Relaxed structures from a DFT study of B at the coincidence interface of Mo(110) with N-terminated WC-type TaN(0001)

They can include metastable forms and reference structures, such as a clean host or a free molecule. Learned potentials proposed many of the starting structures, and made any amorphous part.

A slab (BMo89N56Ta42), relaxed in r2SCAN with the first 43 atoms held:
188
Lattice="0 7.7175 0 -13.6428 0 0 0 0 34.03" pbc="T T F"
Ta -7.311 0.34 13.397
Ta -13.247 1.516 13.412
Ta -2.503 2.002 13.376
Ta -5.38 2.527 13.371
Ta -8.296 3.112 13.43
Ta -0.578 4.255 13.393
Ta -3.467 4.739 13.373
Ta -6.343 5.292 13.394
Ta -12.262 6.477 13.447
Ta -1.54 6.986 13.381
Ta -4.421 7.488 13.366
Ta -10.272 0.92 13.471
Ta -11.268 3.704 13.487
Ta -9.288 5.874 13.455
N -6.949 1.996 14.668
N -7.91 4.771 14.691
N -5.987 6.945 14.685
N -8.869 7.511 14.684
N -12.034 0.483 14.808
N -1.248 0.929 14.797
N -4.09 1.382 14.767
N -9.873 2.564 14.752
N -13.005 3.226 14.801
N -2.207 3.646 14.785
N -5.044 4.138 14.751
N -0.305 5.943 14.792
N -3.147 6.373 14.777
N -10.993 5.407 14.867
Mo -2.553 1.939 16.229
Mo -5.4 2.187 16.242
Mo -0.736 4.326 16.245
Mo -3.5 4.634 16.224
Mo -1.613 6.983 16.233
Mo -4.436 7.294 16.222
Mo -13.432 1.659 16.27
Mo -9.119 4.539 16.331
Mo -6.352 4.677 16.347
Mo -12.505 6.724 16.314
Mo -10.798 1.793 16.408
Mo -8.129 2.03 16.39
Mo -9.86 7.12 16.394
Mo -7.203 7.239 16.376
Mo -11.783 4.179 16.456
B -2.779 0.401 6.017
N -3.881 1.336 6.346
N -1.413 0.868 6.369
N -3.054 6.705 6.351
N -11.923 0.383 6.545
N -6.942 2.016 6.516
N -12.87 3.109 6.521
N -2.129 3.76 6.498
N -5.008 4.265 6.462
N -7.992 4.785 6.539
N -0.186 5.919 6.544
N -6.032 7 6.525
N -9.909 2.589 6.571
N -10.89 5.309 6.562
N -8.972 7.542 6.558
Ta -7.356 0.375 7.544
Ta -5.305 2.578 7.523
Ta -0.492 4.221 7.534
Ta -3.433 4.872 7.512
Ta -6.35 5.292 7.525
Ta -10.31 0.908 7.59
Ta -13.255 1.446 7.585
Ta -2.447 2.181 7.622
Ta -8.285 3.095 7.553
Ta -11.271 3.637 7.586
Ta -9.294 5.87 7.584
Ta -12.192 6.426 7.579
Ta -1.41 6.942 7.637
Ta -4.515 7.521 7.614
N -1.158 0.929 9.113
N -4.114 1.481 9.088
N -7.054 2.009 9.127
N -12.861 3.113 9.146
N -2.149 3.692 9.144
N -5.091 4.205 9.091
N -8.022 4.759 9.14
N -3.129 6.422 9.088
N -6.069 6.968 9.132
N -11.898 0.369 9.156
N -9.971 2.554 9.168
N -10.93 5.321 9.167
N -0.177 5.879 9.163
N -9 7.517 9.159
Ta -7.364 0.35 10.52
Ta -13.198 1.473 10.533
Ta -2.483 2.015 10.502
Ta -5.414 2.556 10.485
Ta -8.338 3.109 10.535
Ta -0.528 4.227 10.523
Ta -3.461 4.767 10.486
Ta -6.388 5.308 10.506
Ta -1.506 6.982 10.513
Ta -4.433 7.52 10.494
Ta -10.284 0.913 10.564
Ta -11.253 3.671 10.566
Ta -9.309 5.867 10.555
Ta -12.223 6.432 10.557
N -4.103 1.444 11.93
N -7.023 2.001 11.948
N -2.164 3.669 11.944
N -5.074 4.197 11.933
N -3.133 6.409 11.933
N -6.046 6.953 11.938
N -11.914 0.385 12.007
N -1.19 0.921 11.957
N -9.958 2.57 12.014
N -12.884 3.144 11.992
N -8.001 4.763 11.971
N -10.938 5.333 12.026
N -0.215 5.893 11.975
N -8.981 7.521 11.988
Mo -0.846 0.586 18.5
Mo -6.305 0.712 18.494
Mo -3.575 0.688 18.473
Mo -1.766 3.199 18.495
Mo -7.24 3.283 18.494
Mo -4.483 3.28 18.48
Mo -13.589 5.703 18.544
Mo -8.165 5.828 18.525
Mo -2.665 5.805 18.477
Mo -5.4 5.855 18.477
Mo -11.802 0.551 18.596
Mo -9.061 0.661 18.605
Mo -12.706 3.113 18.619
Mo -9.973 3.195 18.625
Mo -10.877 5.729 18.612
Mo -5.415 1.982 20.74
Mo -2.688 1.954 20.735
Mo -3.601 4.541 20.729
Mo -4.5 7.121 20.733
Mo -1.786 7.086 20.745
Mo -13.616 1.924 20.777
Mo -10.868 1.918 20.818
Mo -8.128 1.941 20.788
Mo -11.796 4.487 20.81
Mo -9.035 4.501 20.796
Mo -6.317 4.547 20.759
Mo -0.881 4.511 20.761
Mo -12.701 7.064 20.787
Mo -9.953 7.063 20.801
Mo -7.216 7.101 20.768
Mo -11.791 0.642 23.009
Mo -3.604 0.647 22.954
Mo -0.88 0.647 22.985
Mo -9.043 0.657 23.005
Mo -6.32 0.656 22.98
Mo -12.701 3.216 23.008
Mo -9.965 3.224 23.009
Mo -7.22 3.243 23.009
Mo -4.507 3.219 22.973
Mo -1.798 3.222 22.983
Mo -13.618 5.791 22.999
Mo -10.867 5.793 23.018
Mo -8.138 5.808 23.014
Mo -5.426 5.787 22.981
Mo -2.694 5.794 22.965
Mo -13.61 1.939 25.245
Mo -8.146 1.924 25.179
Mo -5.434 1.954 25.212
Mo -2.691 1.954 25.199
Mo -11.787 4.504 25.249
Mo -3.623 4.54 25.223
Mo -0.878 4.514 25.234
Mo -9.964 7.061 25.229
Mo -7.197 7.07 25.235
Mo -4.494 7.093 25.156
Mo -1.795 7.105 25.241
Mo -10.864 1.91 25.264
Mo -9.026 4.48 25.252
Mo -6.316 4.51 25.267
Mo -12.701 7.077 25.251
Mo -3.685 0.709 27.341
Mo -9.954 3.153 27.327
Mo -1.812 3.235 27.341
Mo -4.411 3.289 27.314
Mo -8.248 5.703 27.336
Mo -2.716 5.858 27.312
Mo -11.784 0.616 27.364
Mo -8.977 0.563 27.359
Mo -0.889 0.68 27.356
Mo -12.672 3.237 27.362
Mo -10.862 5.775 27.354
Mo -0.003 5.78 27.357
Mo -6.752 1.774 27.519
Mo -5.88 7.171 27.527

A slab (BMo89N56Ta42), relaxed in r2SCAN with the first 43 atoms held:
188
Lattice="0 7.7175 0 -13.6428 0 0 0 0 34.03" pbc="T T F"
Ta -7.311 0.34 13.397
Ta -13.247 1.516 13.412
Ta -2.503 2.002 13.376
Ta -5.38 2.527 13.371
Ta -8.296 3.112 13.43
Ta -0.578 4.255 13.393
Ta -3.467 4.739 13.373
Ta -6.343 5.292 13.394
Ta -12.262 6.477 13.447
Ta -1.54 6.986 13.381
Ta -4.421 7.488 13.366
Ta -10.272 0.92 13.471
Ta -11.268 3.704 13.487
Ta -9.288 5.874 13.455
N -6.949 1.996 14.668
N -7.91 4.771 14.691
N -5.987 6.945 14.685
N -8.869 7.511 14.684
N -12.034 0.483 14.808
N -1.248 0.929 14.797
N -4.09 1.382 14.767
N -9.873 2.564 14.752
N -13.005 3.226 14.801
N -2.207 3.646 14.785
N -5.044 4.138 14.751
N -0.305 5.943 14.792
N -3.147 6.373 14.777
N -10.993 5.407 14.867
Mo -2.553 1.939 16.229
Mo -5.4 2.187 16.242
Mo -0.736 4.326 16.245
Mo -3.5 4.634 16.224
Mo -1.613 6.983 16.233
Mo -4.436 7.294 16.222
Mo -13.432 1.659 16.27
Mo -9.119 4.539 16.331
Mo -6.352 4.677 16.347
Mo -12.505 6.724 16.314
Mo -10.798 1.793 16.408
Mo -8.129 2.03 16.39
Mo -9.86 7.12 16.394
Mo -7.203 7.239 16.376
Mo -11.783 4.179 16.456
N -1.131 0.949 6.517
N -4.055 1.506 6.498
N -6.982 2.056 6.526
N -12.826 3.147 6.547
N -2.105 3.708 6.507
N -5.031 4.263 6.503
N -7.957 4.809 6.543
N -0.157 5.907 6.531
N -3.08 6.466 6.499
N -6.007 7.019 6.512
N -11.853 0.388 6.557
N -9.905 2.596 6.564
N -10.879 5.349 6.565
N -8.931 7.561 6.554
Ta -2.457 2.037 7.529
Ta -5.387 2.59 7.528
Ta -3.433 4.795 7.524
Ta -6.365 5.344 7.542
Ta -1.482 6.996 7.541
Ta -4.41 7.551 7.521
Ta -7.344 0.38 7.556
Ta -10.271 0.921 7.597
Ta -13.181 1.476 7.572
Ta -8.321 3.133 7.576
Ta -11.241 3.676 7.599
Ta -0.509 4.236 7.557
Ta -9.297 5.885 7.591
Ta -12.211 6.433 7.587
N -1.173 0.915 9.124
N -4.11 1.458 9.104
N -7.05 2.01 9.132
N -2.151 3.668 9.113
N -5.091 4.213 9.109
N -8.026 4.768 9.15
N -0.197 5.879 9.139
N -3.129 6.421 9.105
N -6.071 6.968 9.118
N -11.9 0.367 9.166
N -9.968 2.568 9.173
N -12.867 3.125 9.156
N -10.934 5.325 9.175
N -8.999 7.526 9.162
Ta -7.361 0.352 10.521
Ta -13.203 1.473 10.536
Ta -2.483 2.011 10.493
Ta -5.409 2.554 10.493
Ta -8.336 3.112 10.542
Ta -0.533 4.226 10.519
Ta -3.458 4.762 10.489
Ta -6.385 5.311 10.509
Ta -1.508 6.977 10.504
Ta -4.433 7.515 10.487
Ta -10.284 0.916 10.566
Ta -11.256 3.676 10.572
Ta -9.31 5.872 10.559
Ta -12.229 6.434 10.555
N -4.101 1.441 11.929
N -2.164 3.663 11.944
N -5.073 4.197 11.937
N -3.132 6.407 11.933
N -6.044 6.954 11.939
N -11.914 0.385 12.007
N -1.191 0.92 11.956
N -7.022 2.002 11.95
N -9.959 2.572 12.016
N -12.885 3.145 11.994
N -8.001 4.765 11.974
N -10.94 5.336 12.027
N -0.218 5.893 11.973
N -8.981 7.523 11.99
Mo -0.845 0.584 18.501
Mo -6.305 0.712 18.495
Mo -3.574 0.688 18.473
Mo -1.765 3.197 18.495
Mo -7.242 3.281 18.495
Mo -4.482 3.279 18.48
Mo -13.588 5.703 18.544
Mo -8.168 5.828 18.526
Mo -2.664 5.806 18.478
Mo -5.398 5.855 18.478
Mo -11.8 0.552 18.598
Mo -9.062 0.661 18.606
Mo -12.709 3.113 18.619
Mo -9.974 3.194 18.624
Mo -10.88 5.728 18.61
Mo -2.688 1.945 20.731
Mo -5.416 1.978 20.739
Mo -6.321 4.547 20.747
Mo -3.602 4.534 20.727
Mo -4.505 7.118 20.734
Mo -1.788 7.083 20.746
Mo -13.614 1.921 20.775
Mo -10.869 1.918 20.817
Mo -8.129 1.94 20.787
Mo -11.792 4.488 20.815
Mo -9.036 4.503 20.798
Mo -0.885 4.507 20.762
Mo -12.701 7.06 20.789
Mo -9.95 7.068 20.806
Mo -7.219 7.099 20.763
Mo -11.792 0.639 23.012
Mo -9.04 0.642 23.022
Mo -0.885 0.645 22.994
Mo -6.326 0.652 22.995
Mo -3.609 0.653 22.966
Mo -12.704 3.214 23.009
Mo -9.958 3.215 23.021
Mo -7.232 3.225 23.002
Mo -4.515 3.218 22.961
Mo -1.796 3.218 22.979
Mo -13.617 5.787 23
Mo -10.875 5.787 23.018
Mo -8.137 5.795 23.015
Mo -5.421 5.798 22.968
Mo -2.698 5.802 22.966
Mo -13.617 1.93 25.241
Mo -10.878 1.931 25.25
Mo -8.138 1.943 25.247
Mo -5.416 1.942 25.229
Mo -2.711 1.924 25.233
Mo -6.307 4.517 25.226
Mo -3.602 4.506 25.181
Mo -0.879 4.51 25.233
Mo -9.965 7.083 25.241
Mo -4.514 7.07 25.224
Mo -1.794 7.075 25.225
Mo -11.788 4.503 25.252
Mo -9.05 4.51 25.26
Mo -12.7 7.071 25.255
Mo -7.209 7.065 25.266
B -5.003 5.51 26.894
Mo -6.338 0.7 27.331
Mo -3.616 0.651 27.33
Mo -7.211 3.189 27.347
Mo -1.815 3.205 27.336
Mo -4.51 3.298 27.339
Mo -8.194 5.819 27.342
Mo -2.762 5.775 27.331
Mo -11.794 0.63 27.365
Mo -9.05 0.648 27.367
Mo -0.892 0.642 27.363
Mo -12.711 3.229 27.368
Mo -9.971 3.191 27.374
Mo -13.633 5.789 27.36
Mo -10.844 5.781 27.373

A slab (Mo89N56Ta42), relaxed in r2SCAN with the first 43 atoms held:
187
Lattice="0 7.7175 0 -13.6428 0 0 0 0 34.03" pbc="T T F"
Ta -7.311 0.34 13.397
Ta -13.247 1.516 13.412
Ta -2.503 2.002 13.376
Ta -5.38 2.527 13.371
Ta -8.296 3.112 13.43
Ta -0.578 4.255 13.393
Ta -3.467 4.739 13.373
Ta -6.343 5.292 13.394
Ta -12.262 6.477 13.447
Ta -1.54 6.986 13.381
Ta -4.421 7.488 13.366
Ta -10.272 0.92 13.471
Ta -11.268 3.704 13.487
Ta -9.288 5.874 13.455
N -6.949 1.996 14.668
N -7.91 4.771 14.691
N -5.987 6.945 14.685
N -8.869 7.511 14.684
N -12.034 0.483 14.808
N -1.248 0.929 14.797
N -4.09 1.382 14.767
N -9.873 2.564 14.752
N -13.005 3.226 14.801
N -2.207 3.646 14.785
N -5.044 4.138 14.751
N -0.305 5.943 14.792
N -3.147 6.373 14.777
N -10.993 5.407 14.867
Mo -2.553 1.939 16.229
Mo -5.4 2.187 16.242
Mo -0.736 4.326 16.245
Mo -3.5 4.634 16.224
Mo -1.613 6.983 16.233
Mo -4.436 7.294 16.222
Mo -13.432 1.659 16.27
Mo -9.119 4.539 16.331
Mo -6.352 4.677 16.347
Mo -12.505 6.724 16.314
Mo -10.798 1.793 16.408
Mo -8.129 2.03 16.39
Mo -9.86 7.12 16.394
Mo -7.203 7.239 16.376
Mo -11.783 4.179 16.456
N -1.129 0.95 6.517
N -4.053 1.507 6.497
N -6.981 2.057 6.526
N -12.824 3.148 6.546
N -2.103 3.709 6.506
N -5.029 4.264 6.503
N -7.955 4.81 6.542
N -0.155 5.908 6.531
N -3.078 6.467 6.499
N -6.005 7.019 6.512
N -11.851 0.389 6.556
N -9.903 2.596 6.564
N -10.877 5.35 6.565
N -8.93 7.561 6.554
Ta -2.456 2.038 7.529
Ta -5.387 2.59 7.528
Ta -3.432 4.795 7.523
Ta -6.365 5.345 7.542
Ta -1.482 6.996 7.541
Ta -4.409 7.552 7.521
Ta -7.343 0.381 7.556
Ta -10.27 0.921 7.597
Ta -13.18 1.476 7.572
Ta -8.32 3.134 7.576
Ta -11.241 3.677 7.599
Ta -0.508 4.237 7.556
Ta -9.296 5.886 7.591
Ta -12.21 6.434 7.587
N -1.173 0.915 9.124
N -4.11 1.458 9.104
N -7.05 2.009 9.132
N -2.151 3.668 9.113
N -5.091 4.213 9.109
N -8.026 4.767 9.15
N -0.197 5.879 9.139
N -3.129 6.421 9.105
N -6.072 6.968 9.118
N -11.9 0.367 9.166
N -9.968 2.568 9.173
N -12.867 3.125 9.156
N -10.934 5.325 9.175
N -8.999 7.526 9.162
Ta -7.361 0.352 10.521
Ta -13.203 1.473 10.536
Ta -2.483 2.011 10.493
Ta -5.409 2.554 10.493
Ta -8.336 3.112 10.542
Ta -0.533 4.226 10.519
Ta -3.458 4.762 10.489
Ta -6.385 5.311 10.509
Ta -1.508 6.977 10.504
Ta -4.433 7.515 10.487
Ta -10.284 0.916 10.566
Ta -11.256 3.676 10.572
Ta -9.31 5.872 10.558
Ta -12.229 6.434 10.555
N -4.101 1.441 11.929
N -2.164 3.663 11.943
N -5.073 4.197 11.937
N -3.132 6.407 11.933
N -6.044 6.954 11.939
N -11.914 0.385 12.007
N -1.191 0.92 11.956
N -7.022 2.002 11.95
N -9.959 2.572 12.016
N -12.885 3.145 11.994
N -8.001 4.765 11.974
N -10.94 5.336 12.027
N -0.217 5.893 11.973
N -8.982 7.523 11.99
Mo -0.846 0.586 18.5
Mo -6.302 0.712 18.496
Mo -3.575 0.691 18.472
Mo -1.766 3.199 18.496
Mo -7.24 3.281 18.495
Mo -4.483 3.28 18.481
Mo -13.589 5.705 18.544
Mo -8.166 5.828 18.527
Mo -2.665 5.807 18.478
Mo -5.397 5.856 18.479
Mo -11.8 0.553 18.596
Mo -9.059 0.662 18.605
Mo -12.709 3.115 18.618
Mo -9.973 3.194 18.622
Mo -10.878 5.729 18.609
Mo -5.413 1.98 20.742
Mo -2.69 1.95 20.731
Mo -3.603 4.539 20.727
Mo -4.504 7.117 20.739
Mo -1.792 7.089 20.746
Mo -13.614 1.924 20.772
Mo -10.867 1.92 20.812
Mo -8.125 1.942 20.784
Mo -11.79 4.491 20.81
Mo -9.03 4.502 20.796
Mo -6.315 4.549 20.753
Mo -0.887 4.51 20.763
Mo -12.703 7.062 20.785
Mo -9.948 7.07 20.803
Mo -7.214 7.099 20.762
Mo -11.79 0.642 23.002
Mo -9.039 0.648 23.006
Mo -3.613 0.647 22.978
Mo -0.884 0.648 22.988
Mo -6.324 0.655 22.994
Mo -12.703 3.218 22.998
Mo -9.958 3.217 23.017
Mo -7.222 3.236 23.013
Mo -4.508 3.228 22.972
Mo -1.798 3.222 22.971
Mo -13.616 5.792 22.992
Mo -10.873 5.79 23.009
Mo -8.137 5.797 23.011
Mo -5.418 5.8 22.985
Mo -2.699 5.799 22.975
Mo -13.608 1.94 25.226
Mo -10.876 1.933 25.238
Mo -8.136 1.939 25.239
Mo -5.412 1.938 25.224
Mo -2.696 1.937 25.216
Mo -11.788 4.513 25.245
Mo -6.311 4.51 25.246
Mo -3.619 4.531 25.226
Mo -0.877 4.506 25.21
Mo -12.698 7.077 25.24
Mo -9.963 7.087 25.229
Mo -7.207 7.062 25.246
Mo -4.51 7.082 25.236
Mo -1.787 7.083 25.227
Mo -9.049 4.51 25.252
Mo -6.34 0.678 27.326
Mo -3.599 0.715 27.312
Mo -0.863 0.688 27.346
Mo -7.227 3.149 27.322
Mo -4.479 3.193 27.323
Mo -1.791 3.241 27.345
Mo -8.228 5.79 27.339
Mo -2.619 5.793 27.329
Mo -11.785 0.617 27.358
Mo -9.057 0.628 27.357
Mo -9.982 3.18 27.358
Mo -12.707 3.257 27.355
Mo -10.843 5.781 27.368
Mo -0.006 5.807 27.358

A slab (BMo89N56Ta42), relaxed in r2SCAN with the first 43 atoms held:
188
Lattice="0 7.7175 0 -13.6428 0 0 0 0 34.03" pbc="T T F"
Ta -7.311 0.34 13.397
Ta -13.247 1.516 13.412
Ta -2.503 2.002 13.376
Ta -5.38 2.527 13.371
Ta -8.296 3.112 13.43
Ta -0.578 4.255 13.393
Ta -3.467 4.739 13.373
Ta -6.343 5.292 13.394
Ta -12.262 6.477 13.447
Ta -1.54 6.986 13.381
Ta -4.421 7.488 13.366
Ta -10.272 0.92 13.471
Ta -11.268 3.704 13.487
Ta -9.288 5.874 13.455
N -6.949 1.996 14.668
N -7.91 4.771 14.691
N -5.987 6.945 14.685
N -8.869 7.511 14.684
N -12.034 0.483 14.808
N -1.248 0.929 14.797
N -4.09 1.382 14.767
N -9.873 2.564 14.752
N -13.005 3.226 14.801
N -2.207 3.646 14.785
N -5.044 4.138 14.751
N -0.305 5.943 14.792
N -3.147 6.373 14.777
N -10.993 5.407 14.867
Mo -2.553 1.939 16.229
Mo -5.4 2.187 16.242
Mo -0.736 4.326 16.245
Mo -3.5 4.634 16.224
Mo -1.613 6.983 16.233
Mo -4.436 7.294 16.222
Mo -13.432 1.659 16.27
Mo -9.119 4.539 16.331
Mo -6.352 4.677 16.347
Mo -12.505 6.724 16.314
Mo -10.798 1.793 16.408
Mo -8.129 2.03 16.39
Mo -9.86 7.12 16.394
Mo -7.203 7.239 16.376
Mo -11.783 4.179 16.456
N -1.129 0.949 6.516
N -4.053 1.505 6.497
N -6.98 2.056 6.525
N -12.824 3.147 6.546
N -2.103 3.707 6.506
N -5.028 4.263 6.503
N -7.954 4.809 6.542
N -0.155 5.907 6.531
N -3.077 6.466 6.499
N -6.005 7.018 6.512
N -11.851 0.388 6.556
N -9.902 2.595 6.564
N -10.877 5.349 6.565
N -8.929 7.561 6.554
Ta -2.456 2.037 7.529
Ta -5.387 2.59 7.528
Ta -3.432 4.795 7.523
Ta -6.364 5.345 7.542
Ta -1.481 6.996 7.541
Ta -4.409 7.552 7.521
Ta -7.343 0.38 7.556
Ta -10.27 0.921 7.597
Ta -13.18 1.476 7.572
Ta -8.32 3.133 7.576
Ta -11.24 3.676 7.599
Ta -0.508 4.236 7.557
Ta -9.296 5.885 7.591
Ta -12.21 6.433 7.587
N -1.173 0.915 9.124
N -4.109 1.458 9.103
N -7.05 2.009 9.132
N -2.151 3.669 9.113
N -5.091 4.213 9.109
N -8.026 4.768 9.15
N -0.197 5.879 9.139
N -3.129 6.421 9.105
N -6.071 6.968 9.118
N -11.9 0.367 9.166
N -9.968 2.568 9.173
N -12.867 3.125 9.156
N -10.934 5.325 9.175
N -8.999 7.526 9.162
Ta -7.361 0.352 10.521
Ta -13.203 1.473 10.535
Ta -2.483 2.011 10.493
Ta -5.409 2.554 10.493
Ta -8.336 3.112 10.542
Ta -0.533 4.226 10.519
Ta -3.458 4.762 10.489
Ta -6.385 5.311 10.509
Ta -1.508 6.977 10.504
Ta -4.433 7.515 10.487
Ta -10.284 0.916 10.566
Ta -11.256 3.676 10.572
Ta -9.31 5.872 10.559
Ta -12.229 6.434 10.555
N -4.101 1.441 11.929
N -2.164 3.663 11.944
N -5.073 4.197 11.937
N -3.132 6.407 11.932
N -6.044 6.954 11.939
N -11.914 0.385 12.007
N -1.191 0.92 11.956
N -7.022 2.002 11.95
N -9.959 2.572 12.016
N -12.885 3.145 11.994
N -8.001 4.765 11.974
N -10.94 5.336 12.027
N -0.218 5.894 11.973
N -8.981 7.523 11.99
Mo -0.848 0.585 18.506
Mo -6.302 0.712 18.497
Mo -3.574 0.688 18.472
Mo -1.763 3.199 18.492
Mo -7.24 3.281 18.493
Mo -4.481 3.28 18.483
Mo -13.589 5.704 18.544
Mo -8.166 5.828 18.527
Mo -2.664 5.805 18.479
Mo -5.397 5.855 18.476
Mo -11.802 0.553 18.598
Mo -9.065 0.66 18.603
Mo -12.709 3.115 18.62
Mo -9.972 3.194 18.626
Mo -10.881 5.729 18.607
Mo -2.691 1.947 20.741
Mo -5.41 1.979 20.734
Mo -3.596 4.537 20.726
Mo -4.502 7.117 20.735
Mo -1.787 7.084 20.746
Mo -13.615 1.924 20.78
Mo -10.87 1.918 20.816
Mo -8.125 1.944 20.786
Mo -11.793 4.491 20.812
Mo -9.04 4.503 20.788
Mo -6.316 4.547 20.751
Mo -0.885 4.509 20.764
Mo -12.703 7.062 20.789
Mo -9.95 7.07 20.805
Mo -7.216 7.099 20.762
Mo -11.789 0.642 23.014
Mo -9.048 0.639 23.004
Mo -0.883 0.645 22.992
Mo -6.32 0.65 22.982
Mo -3.607 0.652 22.971
Mo -12.704 3.215 23.01
Mo -9.957 3.22 23.018
Mo -7.227 3.231 22.992
Mo -4.51 3.225 22.97
Mo -1.796 3.221 22.984
Mo -13.615 5.789 23
Mo -10.873 5.787 23.021
Mo -8.135 5.796 23.006
Mo -5.415 5.795 22.978
Mo -2.705 5.798 22.985
Mo -13.61 1.935 25.243
Mo -10.873 1.932 25.25
Mo -8.135 1.934 25.205
Mo -5.423 1.922 25.217
Mo -2.696 1.931 25.234
Mo -6.318 4.499 25.233
Mo -3.603 4.496 25.224
Mo -0.875 4.51 25.235
Mo -9.955 7.083 25.25
Mo -7.219 7.087 25.235
Mo -4.526 7.089 25.247
Mo -1.786 7.076 25.218
Mo -11.781 4.509 25.252
Mo -9.034 4.518 25.257
Mo -12.7 7.085 25.257
B -6.722 0.929 26.908
Mo -3.566 0.609 27.329
Mo -8.986 0.658 27.338
Mo -7.227 3.139 27.343
Mo -4.529 3.237 27.342
Mo -5.391 5.738 27.329
Mo -8.125 5.78 27.342
Mo -11.771 0.65 27.368
Mo -0.917 0.655 27.364
Mo -12.693 3.209 27.369
Mo -9.943 3.231 27.351
Mo -1.787 3.236 27.359
Mo -13.613 5.808 27.358
Mo -10.865 5.796 27.372
Mo -2.708 5.786 27.355
